Relaxed structures from a DFT study of B(NMe2)3 adsorbed on α-cristobalite SiO2(101) with 4.9 single silanols per nm²

They can include metastable forms and reference structures, such as a clean host or a free molecule. Learned potentials proposed many of the starting structures, and made any amorphous part.

A slab (BC6H34N3O64Si32), relaxed in r2SCAN+rVV10 with the first 40 atoms held:
140
Lattice="12.8567 0 0 -2.0524 12.6918 0 0 0 29" pbc="T T F"
H 7.08 2.814 5
H 3.353 5.987 5
H -0.375 9.16 5
H 8.755 12.333 5
H 1.73 0.184 5.474
H 10.859 3.357 5.474
H 7.132 6.53 5.474
H 3.405 9.703 5.474
O 5.86 1.102 6.332
O 2.133 4.275 6.332
O 11.262 7.448 6.332
O 7.535 10.621 6.332
Si 6.589 2.542 6.355
Si 2.862 5.715 6.355
Si -0.866 8.888 6.355
Si 8.264 12.061 6.355
Si 2.254 0.294 6.843
O 9.267 0.518 6.773
Si 11.383 3.467 6.843
O 5.539 3.691 6.773
Si 7.656 6.64 6.843
O 1.812 6.864 6.773
Si 3.929 9.813 6.843
O 10.941 10.037 6.773
O 0 2.816 6.898
O 9.129 5.989 6.898
O 5.402 9.162 6.898
O 1.675 12.335 6.898
Si 5.232 0.017 7.345
O 2.383 1.84 7.29
Si 1.505 3.19 7.345
O 11.512 5.013 7.29
Si 10.634 6.363 7.345
O 7.785 8.186 7.29
Si 6.907 9.536 7.345
O 4.058 11.358 7.29
O 7.806 2.577 7.414
O 4.078 5.75 7.414
O 0.351 8.923 7.414
O 9.48 12.096 7.414
Si 9.108 1.721 7.85
Si 10.777 11.238 7.85
O 10.408 2.678 7.863
Si 5.377 4.89 7.852
O 6.679 5.847 7.864
Si 1.65 8.064 7.854
O 2.953 9.018 7.865
O -0.774 12.19 7.866
O 5.247 0.66 8.827
O 1.537 3.847 8.813
O 10.672 7.011 8.82
O 6.904 10.161 8.835
O 5.189 4.293 9.343
O 10.551 10.671 9.345
O 8.944 1.151 9.351
O 1.45 7.489 9.352
O 0.135 2.131 10.213
O 9.194 5.351 10.209
O 1.797 11.648 10.223
Si 4.606 0.39 10.283
Si 0.88 3.57 10.251
Si 9.995 6.758 10.255
O 5.477 8.53 10.321
Si 6.269 9.944 10.303
O -0.169 4.748 10.599
O 8.987 7.967 10.596
O 3.568 1.576 10.652
O 5.281 11.166 10.661
Si 9.434 1.38 10.878
Si 5.675 4.505 10.874
Si 1.929 7.671 10.89
Si 11.069 10.851 10.867
O -0.319 10.209 11.031
O 10.904 0.768 11.135
O 7.153 3.903 11.117
O 3.4 7.054 11.114
O 9.557 2.951 11.242
O 5.784 6.072 11.231
Si 8.693 4.308 11.35
O 2.031 9.227 11.305
Si 1.215 10.621 11.336
O -1.649 12.409 11.277
O 5.772 0.431 11.399
Si 12.457 1.115 11.365
O 2.046 3.609 11.368
O 11.15 6.748 11.389
Si 4.939 7.441 11.4
O 7.46 9.955 11.399
Si -0.391 5.876 11.741
O 8.382 0.624 11.834
Si 3.351 2.736 11.763
O 4.644 3.707 11.837
O 0.881 6.868 11.834
Si 8.767 9.078 11.756
O 10.046 10.069 11.849
Si 5.065 12.31 11.795
O 1.435 11.406 12.728
O -0.154 1.825 12.817
O 8.907 5.009 12.811
O 5.091 8.016 12.908
H 0.775 1.87 13.092
H 9.813 4.976 13.148
O 2.926 2.122 13.205
O -0.736 5.147 13.16
H 8.684 7.404 13.235
H 5.979 8.258 13.199
O 8.458 8.339 13.173
H -0.423 4.242 13.267
O 4.925 11.686 13.277
H 1.08 11.137 13.6
H 4.045 11.534 13.648
H 3.444 1.462 13.7
H 1.753 0.317 14.348
H -1.191 11.487 14.259
H 2.252 9.544 14.468
H 6.007 0.814 14.63
H 4.006 9.556 14.593
H 5.152 2.365 14.675
C -0.594 12.131 14.916
C 3.081 9.759 15.138
C 5.353 1.442 15.23
H -0.251 9.464 15.447
N 0.581 11.414 15.39
N 4.1 0.756 15.528
B 1.903 12.005 15.538
N 3.052 11.144 15.59
H -1.248 12.445 15.739
H 2.915 2.488 15.796
H 5.135 11.438 15.845
H 3.039 9.054 15.978
H 5.891 1.733 16.142
C 0.198 10.209 16.114
C 3.228 1.594 16.344
C 4.206 11.446 16.425
H 1.057 9.763 16.607
H 2.343 1.045 16.652
H -0.546 10.452 16.883
H 4.096 12.418 16.898
H 3.753 1.923 17.25
H 4.297 10.696 17.22

A slab (BC6H34N3O64Si32), relaxed in r2SCAN+rVV10 with the first 40 atoms held:
140
Lattice="12.8567 0 0 -2.0524 12.6918 0 0 0 29" pbc="T T F"
H 7.08 2.814 5
H 3.353 5.987 5
H -0.375 9.16 5
H 8.755 12.333 5
H 1.73 0.184 5.474
H 10.859 3.357 5.474
H 7.132 6.53 5.474
H 3.405 9.703 5.474
O 5.86 1.102 6.332
O 2.133 4.275 6.332
O 11.262 7.448 6.332
O 7.535 10.621 6.332
Si 6.589 2.542 6.355
Si 2.862 5.715 6.355
Si -0.866 8.888 6.355
Si 8.264 12.061 6.355
Si 2.254 0.294 6.843
O 9.267 0.518 6.773
Si 11.383 3.467 6.843
O 5.539 3.691 6.773
Si 7.656 6.64 6.843
O 1.812 6.864 6.773
Si 3.929 9.813 6.843
O 10.941 10.037 6.773
O 0 2.816 6.898
O 9.129 5.989 6.898
O 5.402 9.162 6.898
O 1.675 12.335 6.898
Si 5.232 0.017 7.345
O 2.383 1.84 7.29
Si 1.505 3.19 7.345
O 11.512 5.013 7.29
Si 10.634 6.363 7.345
O 7.785 8.186 7.29
Si 6.907 9.536 7.345
O 4.058 11.358 7.29
O 7.806 2.577 7.414
O 4.078 5.75 7.414
O 0.351 8.923 7.414
O 9.48 12.096 7.414
Si 9.099 1.718 7.851
O 10.408 2.667 7.866
Si 5.379 4.893 7.851
O 6.68 5.85 7.862
Si 1.65 8.065 7.856
O 2.954 9.019 7.864
Si 10.779 11.24 7.858
O -0.772 12.19 7.864
O 5.246 0.656 8.824
O 1.546 3.808 8.833
O 10.675 7 8.824
O 6.94 10.171 8.827
O 8.842 1.15 9.341
O 5.201 4.33 9.353
O 1.453 7.506 9.361
O 10.58 10.696 9.369
O 0.067 2.153 10.238
O 9.218 5.312 10.212
O 5.449 8.514 10.217
O 1.742 11.682 10.246
Si 4.576 0.412 10.265
Si 0.878 3.555 10.277
Si 9.999 6.732 10.257
Si 6.257 9.918 10.26
O 3.563 1.618 10.608
O -0.135 4.778 10.583
O 8.977 7.94 10.578
O 5.248 11.131 10.593
Si 9.352 1.33 10.866
Si 5.661 4.549 10.891
Si 1.91 7.706 10.904
Si 11.029 10.896 10.915
O 10.819 0.685 11.006
O 3.388 7.11 11.148
O 7.135 3.945 11.152
O -0.35 10.3 11.158
O 9.49 2.891 11.267
O 5.774 6.116 11.271
O 2.009 9.27 11.302
O 5.745 0.427 11.383
Si 12.33 1.144 11.364
O 2.019 3.561 11.422
Si 8.691 4.29 11.363
O 11.145 6.739 11.398
Si 4.935 7.489 11.37
O 7.406 9.901 11.401
Si 1.199 10.663 11.391
O -1.741 12.449 11.352
Si -0.383 5.877 11.745
Si 8.739 9.046 11.738
Si 5.001 12.244 11.743
O 8.326 0.547 11.85
Si 3.367 2.731 11.778
O 4.602 3.777 11.826
O 0.867 6.901 11.844
O 9.988 10.067 11.844
O 12.444 1.942 12.762
O 8.946 5.005 12.812
O 5.163 8.203 12.823
O 1.411 11.372 12.848
H 9.858 4.963 13.135
O -0.716 5.108 13.143
O 8.429 8.277 13.143
O 4.639 11.5 13.148
H 3.191 1.053 13.229
O 3.236 2.015 13.223
H -0.407 4.192 13.203
H 8.72 7.359 13.21
H 6.061 8.139 13.174
H 4.938 10.588 13.248
H 2.321 11.377 13.178
H 12.254 1.457 13.628
H 8.837 2.513 14.15
H 10.596 2.582 14.084
H 1.194 0.336 14.152
H 10.894 11.652 14.29
H 6.785 11.618 14.527
H 7.575 10.03 14.576
C 9.75 2.457 14.755
C -1.567 12.521 14.812
N 12.256 0.746 15.158
C 7.348 10.931 15.155
H 0.639 2.449 15.295
B 10.89 0.256 15.418
N 9.809 1.191 15.451
H 9.725 3.308 15.452
H 7.727 0.794 15.568
N 8.579 11.554 15.595
H 9.821 9.836 15.662
H -1.01 12.183 15.693
C -0.095 1.904 15.897
H 6.708 10.626 15.996
C 8.601 0.952 16.214
H 11.945 2.574 16.155
C 9.438 10.634 16.311
H 0.403 1.592 16.823
H 10.28 11.157 16.758
H 8.72 0.083 16.857
H 8.386 1.819 16.851
H 8.879 10.155 17.125

A slab (BC6H34N3O64Si32), relaxed in r2SCAN+rVV10 with the first 40 atoms held:
140
Lattice="12.8567 0 0 -2.0524 12.6918 0 0 0 29" pbc="T T F"
H 7.08 2.814 5
H 3.353 5.987 5
H -0.375 9.16 5
H 8.755 12.333 5
H 1.73 0.184 5.474
H 10.859 3.357 5.474
H 7.132 6.53 5.474
H 3.405 9.703 5.474
O 5.86 1.102 6.332
O 2.133 4.275 6.332
O 11.262 7.448 6.332
O 7.535 10.621 6.332
Si 6.589 2.542 6.355
Si 2.862 5.715 6.355
Si -0.866 8.888 6.355
Si 8.264 12.061 6.355
Si 2.254 0.294 6.843
O 9.267 0.518 6.773
Si 11.383 3.467 6.843
O 5.539 3.691 6.773
Si 7.656 6.64 6.843
O 1.812 6.864 6.773
Si 3.929 9.813 6.843
O 10.941 10.037 6.773
O 0 2.816 6.898
O 9.129 5.989 6.898
O 5.402 9.162 6.898
O 1.675 12.335 6.898
Si 5.232 0.017 7.345
O 2.383 1.84 7.29
Si 1.505 3.19 7.345
O 11.512 5.013 7.29
Si 10.634 6.363 7.345
O 7.785 8.186 7.29
Si 6.907 9.536 7.345
O 4.058 11.358 7.29
O 7.806 2.577 7.414
O 4.078 5.75 7.414
O 0.351 8.923 7.414
O 9.48 12.096 7.414
Si 1.645 8.065 7.848
Si 9.105 1.718 7.857
O 10.408 2.672 7.864
Si 5.377 4.894 7.856
O 6.682 5.844 7.864
O 2.953 9.013 7.866
Si 10.781 11.239 7.851
O -0.774 12.195 7.863
O 5.266 0.653 8.826
O 1.539 3.828 8.825
O 10.658 6.992 8.829
O 6.951 10.156 8.833
O 1.383 7.494 9.335
O 8.91 1.157 9.362
O 5.173 4.348 9.365
O 10.599 10.672 9.352
O 0.078 2.143 10.213
O 5.51 8.462 10.223
O 1.79 11.631 10.213
Si 4.609 0.366 10.266
Si 0.867 3.557 10.259
O 9.229 5.307 10.25
Si 10.003 6.733 10.275
Si 6.299 9.877 10.281
O 3.574 1.556 10.618
O -0.155 4.755 10.606
O 8.982 7.931 10.623
O 5.271 11.08 10.611
Si 9.379 1.339 10.904
Si 5.639 4.527 10.907
Si 1.916 7.66 10.851
Si 11.078 10.875 10.886
O 3.386 7.014 10.96
O 10.862 0.747 11.131
O 7.119 3.928 11.122
O -0.304 10.265 11.122
O 9.474 2.898 11.32
Si 4.893 7.466 11.346
O 2.054 9.213 11.276
O -1.664 12.44 11.278
O 5.767 0.376 11.395
Si 12.408 1.123 11.365
O 2.024 3.557 11.391
Si 8.663 4.292 11.387
O 5.725 6.074 11.37
O 11.171 6.745 11.395
O 7.446 9.883 11.419
Si 1.249 10.61 11.359
O 8.346 0.519 11.843
Si 3.341 2.69 11.751
O 4.608 3.691 11.838
Si -0.374 5.876 11.756
O 0.903 6.868 11.838
Si 8.793 9.054 11.783
O 10.029 10.096 11.828
Si 5.033 12.197 11.758
O 4.993 8.277 12.736
O -0.227 1.841 12.816
O 8.834 5.005 12.846
O 1.481 11.319 12.812
H 0.673 1.787 13.166
O 2.998 1.976 13.176
H 9.733 5.031 13.199
O -0.687 5.147 13.178
H 8.497 7.402 13.244
O 8.676 8.349 13.235
H 4.978 10.535 13.248
H 2.384 11.263 13.154
O 4.694 11.458 13.17
H 3.328 1.079 13.302
H -0.431 4.22 13.256
H 3.875 5.674 13.504
H 4.793 7.823 13.609
H 2.561 6.747 14.015
C 3.402 6.154 14.367
H 6.116 5.893 14.592
H 6.443 8.637 14.642
H 3.021 5.347 15.005
N 4.37 6.998 15.059
H 6.501 10.322 15.149
H 1.213 9.883 15.154
C 5.543 6.229 15.464
C 6.322 9.296 15.496
H 2.815 10.565 15.476
H 0.837 7.423 15.608
B 3.988 8.241 15.736
C 2.059 9.877 15.852
H 5.241 5.335 16.024
N 2.608 8.542 15.964
H 6.19 6.826 16.101
N 5.003 9.188 16.088
H 7.113 9.063 16.221
C 1.616 7.568 16.369
H 2.081 6.607 16.574
H 1.693 10.259 16.815
H 4.816 11.18 16.788
C 4.823 10.147 17.159
H 1.118 7.898 17.289
H 3.892 9.959 17.688
H 5.647 10.064 17.879

A slab (BC6H34N3O64Si32), relaxed in r2SCAN+rVV10 with the first 40 atoms held:
140
Lattice="12.8567 0 0 -2.0524 12.6918 0 0 0 29" pbc="T T F"
H 7.08 2.814 5
H 3.353 5.987 5
H -0.375 9.16 5
H 8.755 12.333 5
H 1.73 0.184 5.474
H 10.859 3.357 5.474
H 7.132 6.53 5.474
H 3.405 9.703 5.474
O 5.86 1.102 6.332
O 2.133 4.275 6.332
O 11.262 7.448 6.332
O 7.535 10.621 6.332
Si 6.589 2.542 6.355
Si 2.862 5.715 6.355
Si -0.866 8.888 6.355
Si 8.264 12.061 6.355
Si 2.254 0.294 6.843
O 9.267 0.518 6.773
Si 11.383 3.467 6.843
O 5.539 3.691 6.773
Si 7.656 6.64 6.843
O 1.812 6.864 6.773
Si 3.929 9.813 6.843
O 10.941 10.037 6.773
O 0 2.816 6.898
O 9.129 5.989 6.898
O 5.402 9.162 6.898
O 1.675 12.335 6.898
Si 5.232 0.017 7.345
O 2.383 1.84 7.29
Si 1.505 3.19 7.345
O 11.512 5.013 7.29
Si 10.634 6.363 7.345
O 7.785 8.186 7.29
Si 6.907 9.536 7.345
O 4.058 11.358 7.29
O 7.806 2.577 7.414
O 4.078 5.75 7.414
O 0.351 8.923 7.414
O 9.48 12.096 7.414
Si 9.106 1.72 7.852
O 10.408 2.675 7.863
Si 5.378 4.891 7.851
O 6.679 5.848 7.863
Si 1.649 8.064 7.853
O 2.953 9.018 7.864
Si 10.781 11.238 7.854
O -0.775 12.195 7.863
O 5.252 0.667 8.818
O 1.529 3.832 8.825
O 10.651 7.019 8.818
O 6.907 10.162 8.831
O 5.192 4.299 9.342
O 1.443 7.485 9.347
O 8.921 1.16 9.357
O 10.603 10.671 9.358
O 0.044 2.194 10.238
O 9.161 5.385 10.22
O 1.739 11.704 10.239
Si 4.578 0.43 10.258
Si 0.846 3.602 10.262
Si 9.964 6.793 10.254
O 5.436 8.574 10.331
Si 6.237 9.979 10.287
O 3.552 1.639 10.576
O -0.165 4.817 10.585
O 8.962 8.013 10.591
O 5.249 11.223 10.575
Si 9.376 1.399 10.892
Si 5.649 4.544 10.877
Si 1.916 7.699 10.883
Si 11.063 10.898 10.897
O 3.378 7.07 11.123
O 10.843 0.786 11.17
O 7.121 3.944 11.159
O 5.764 6.113 11.21
O 2.04 9.267 11.24
O -0.322 10.304 11.174
O 9.504 2.97 11.251
O -1.69 12.468 11.26
O 5.729 0.468 11.389
Si 12.395 1.155 11.381
O 1.995 3.605 11.403
Si 8.666 4.345 11.367
O 11.121 6.792 11.385
Si 4.913 7.474 11.409
O 7.418 10.007 11.395
Si 1.236 10.657 11.379
Si 3.331 2.751 11.733
Si -0.412 5.932 11.736
Si 8.729 9.129 11.747
O 8.314 0.644 11.848
O 4.589 3.764 11.823
O 0.853 6.932 11.836
O 10.005 10.122 11.843
Si 5.01 12.307 11.76
O -0.218 1.838 12.845
O 8.915 5.045 12.821
O 1.513 11.33 12.841
O 5.061 8.03 12.921
H 9.828 5.012 13.142
O -0.772 5.193 13.145
H 2.43 11.255 13.145
O 4.711 11.487 13.111
H 0.692 1.8 13.17
O 3.021 2.006 13.152
H 5.941 8.297 13.211
O 8.399 8.402 13.164
H 3.361 1.109 13.252
H -0.398 4.317 13.294
H 8.692 7.491 13.276
H 8.176 12.516 13.59
H 7.69 2.543 13.683
H 6.028 3.07 13.97
H 4.973 11.737 14.032
H 10.078 2.244 14.131
H 7.083 11.38 14.376
C 6.991 2.865 14.453
C 7.72 12.246 14.549
H 7.354 3.809 14.879
N 9.018 0.673 15.081
C 9.818 1.879 15.135
H 8.533 11.946 15.224
H 3.043 12.581 15.239
N 6.838 1.825 15.45
B 7.645 0.644 15.48
H 3.306 10.841 15.471
H 10.763 1.683 15.656
H 9.287 2.664 15.668
N 4.985 12.05 15.819
C 3.546 11.839 15.856
H 4.826 2.225 15.986
H 5.618 10.049 16.111
C 5.826 2.141 16.433
C 5.69 11.034 16.587
H 6.739 11.295 16.693
H 6.047 3.103 16.912
H 3.142 11.902 16.874
H 5.796 1.383 17.214
H 5.258 10.949 17.592

A slab (H16O64Si32), relaxed in r2SCAN+rVV10 with the first 40 atoms held:
112
Lattice="12.8567 0 0 -2.0524 12.6918 0 0 0 25" pbc="T T F"
H 7.08 2.814 5
H 3.353 5.987 5
H -0.375 9.16 5
H 8.755 12.333 5
H 1.73 0.184 5.474
H 10.859 3.357 5.474
H 7.132 6.53 5.474
H 3.405 9.703 5.474
O 5.86 1.102 6.332
O 2.133 4.275 6.332
O 11.262 7.448 6.332
O 7.535 10.621 6.332
Si 6.589 2.542 6.355
Si 2.862 5.715 6.355
Si -0.866 8.888 6.355
Si 8.264 12.061 6.355
Si 2.254 0.294 6.843
O 9.267 0.518 6.773
Si 11.383 3.467 6.843
O 5.539 3.691 6.773
Si 7.656 6.64 6.843
O 1.812 6.864 6.773
Si 3.929 9.813 6.843
O 10.941 10.037 6.773
O 0 2.816 6.898
O 9.129 5.989 6.898
O 5.402 9.162 6.898
O 1.675 12.335 6.898
Si 5.232 0.017 7.345
O 2.383 1.84 7.29
Si 1.505 3.19 7.345
O 11.512 5.013 7.29
Si 10.634 6.363 7.345
O 7.785 8.186 7.29
Si 6.907 9.536 7.345
O 4.058 11.358 7.29
O 7.806 2.577 7.414
O 4.078 5.75 7.414
O 0.351 8.923 7.414
O 9.48 12.096 7.414
Si 10.775 11.237 7.849
Si 9.107 1.72 7.852
O 10.408 2.676 7.863
Si 5.378 4.893 7.854
O 6.68 5.847 7.863
Si 1.65 8.066 7.854
O 2.953 9.02 7.865
O -0.774 12.187 7.866
O 5.256 0.623 8.841
O 1.533 3.827 8.825
O 10.667 7.009 8.82
O 6.926 10.179 8.822
O 10.531 10.662 9.338
O 8.93 1.153 9.353
O 5.189 4.33 9.358
O 1.452 7.51 9.361
O 0.112 2.128 10.235
O 9.202 5.333 10.209
O 5.462 8.519 10.229
Si 4.61 0.397 10.3
Si 0.869 3.56 10.266
Si 9.987 6.749 10.253
Si 6.256 9.933 10.263
O 1.729 11.693 10.303
O 3.61 1.626 10.616
O -0.167 4.753 10.603
O 8.964 7.949 10.587
O 5.246 11.142 10.608
Si 9.404 1.368 10.888
Si 5.665 4.544 10.894
Si 1.915 7.692 10.902
Si 11.033 10.836 10.864
O -0.355 10.188 11.019
O 10.877 0.758 11.137
O 7.138 3.937 11.136
O 3.395 7.1 11.132
O 9.521 2.936 11.265
O 5.775 6.111 11.275
O 2.006 9.249 11.34
O -1.677 12.393 11.271
O 5.764 0.398 11.429
Si 12.43 1.1 11.376
O 2.028 3.594 11.395
Si 8.686 4.311 11.364
O 11.144 6.755 11.384
Si 4.939 7.488 11.372
O 7.419 9.933 11.386
Si 1.158 10.623 11.371
Si -0.4 5.881 11.743
Si 8.729 9.059 11.745
O 8.347 0.6 11.829
Si 3.359 2.748 11.757
O 4.616 3.761 11.845
O 0.875 6.874 11.835
O 10.005 10.051 11.837
Si 5.057 12.251 11.783
O -0.186 1.788 12.835
O 8.914 5.026 12.814
O 5.137 8.195 12.829
O 1.291 11.36 12.82
H 0.723 1.753 13.166
O 3.013 2.031 13.177
H 9.814 4.971 13.164
O -0.757 5.164 13.162
H 6.039 8.194 13.178
O 8.384 8.316 13.152
H 4.849 10.576 13.239
O 4.912 11.537 13.224
H -0.394 4.286 13.319
H 8.686 7.406 13.257
H 3.462 1.201 13.37
H 1.276 10.814 13.608
